Relaxed surfaces of Tl2Ag2ZrS4 (C222)

Miller indices refer to the conventional cell with roughly a = 6.1 Å, b = 13.4 Å, c = 6.1 Å. A slab's termination, or an adsorbate's site, needn't be the most stable one. Unless it was free, the lattice is the bulk crystal's, which may come from another functional.

A (010) slab (4 Ag, 8 S, 4 Tl and 2 Zr atoms), relaxed in r2SCAN+rVV10 with the first 6 atoms held:
18
Lattice="5.9686 0 0 0 5.9801 0 0 0 27.9001" pbc="T T F"
S 1.374 1.383 12.166
S 4.594 4.598 12.166
Tl 4.458 1.495 13.95
Tl 1.511 4.485 13.95
S 1.374 1.608 15.734
S 4.594 4.373 15.734
Tl 1.839 1.849 8.137
S 4.608 1.402 9.289
S 1.399 4.623 9.285
Ag 5.964 2.995 10.733
Ag 2.988 5.972 10.737
Zr 5.961 5.974 10.711
Ag 0.005 0.005 17.167
Zr 0.008 2.984 17.189
Ag 2.981 2.982 17.163
S 4.57 1.633 18.615
S 1.36 4.392 18.611
Tl 4.13 4.839 19.763

A (010) slab (6 Ag, 12 S, 6 Tl and 3 Zr atoms), relaxed in r2SCAN+rVV10 with the first 11 atoms held:
27
Lattice="5.9686 0 0 0 5.9801 0 0 0 34.3501" pbc="T T F"
Tl 4.458 1.495 13.95
Tl 1.511 4.485 13.95
S 1.374 1.608 15.734
S 4.594 4.373 15.734
Ag 0 0 17.175
Zr 0 2.99 17.175
Ag 2.984 2.99 17.175
S 4.594 1.608 18.616
S 1.374 4.373 18.616
Tl 1.511 1.495 20.4
Tl 4.458 4.485 20.4
Tl 1.838 1.848 8.135
S 4.607 1.403 9.287
S 1.401 4.622 9.284
Ag 5.963 2.996 10.732
Ag 2.988 5.972 10.738
Zr 5.96 5.973 10.706
S 1.366 1.378 12.166
S 4.602 4.603 12.168
S 4.602 1.378 22.184
S 1.367 4.603 22.182
Ag 0.005 2.996 23.618
Zr 0.008 5.973 23.644
Ag 2.981 5.972 23.612
S 1.362 1.403 25.064
S 4.568 4.622 25.066
Tl 4.131 1.848 26.215
